Relaxed crystal structures

KAs4O6I (P6/mmm), relaxed in PBE:
{"group": "P6/mmm", "cell": {"a": 5.355, "c": 9.632}, "sites": [["K", "1a", 0, 0, 0], ["As", "4h", "1/3", "2/3", 0.2858], ["O", "6i", 0.5, 0, 0.183], ["I", "1b", 0, 0, 0.5]]}

NdBi2O4I (P4/mmm), relaxed in PBE:
{"group": "P4/mmm", "cell": {"a": 4.011, "c": 9.824}, "sites": [["Nd", "1a", 0, 0, 0], ["O", "4i", 0, 0.5, 0.1491], ["Bi", "2h", 0.5, 0.5, 0.2586], ["I", "1b", 0, 0, 0.5]]}

Ba2PdO2I2 (I4/mmm), relaxed in PBE:
{"group": "I4/mmm", "cell": {"a": 4.248, "c": 22.551}, "sites": [["Pd", "2a", 0, 0, 0], ["O", "4c", 0, 0.5, 0], ["Ba", "4e", 0, 0, 0.4184], ["I", "4e", 0, 0, 0.1633]]}

LaBi2O4I (P4/mmm), relaxed in PBE:
{"group": "P4/mmm", "cell": {"a": 4.04, "c": 9.867}, "sites": [["La", "1a", 0, 0, 0], ["O", "4i", 0, 0.5, 0.1525], ["Bi", "2h", 0.5, 0.5, 0.2602], ["I", "1b", 0, 0, 0.5]]}

WO2I2 (I4/mmm), relaxed in PBE:
{"group": "I4/mmm", "cell": {"a": 3.82, "c": 18.485}, "sites": [["W", "2a", 0, 0, 0], ["O", "4c", 0, 0.5, 0], ["I", "4e", 0, 0, 0.1474]]}

PrBi2O4I (P4/mmm), relaxed in PBE:
{"group": "P4/mmm", "cell": {"a": 4.026, "c": 9.846}, "sites": [["Pr", "1a", 0, 0, 0], ["O", "4i", 0, 0.5, 0.1509], ["Bi", "2h", 0.5, 0.5, 0.2595], ["I", "1b", 0, 0, 0.5]]}

PrSb2O4I (P4/mmm), relaxed in PBE:
{"group": "P4/mmm", "cell": {"a": 3.935, "c": 9.679}, "sites": [["Pr", "1a", 0, 0, 0], ["O", "4i", 0, 0.5, 0.1565], ["Sb", "2h", 0.5, 0.5, 0.2606], ["I", "1b", 0, 0, 0.5]]}
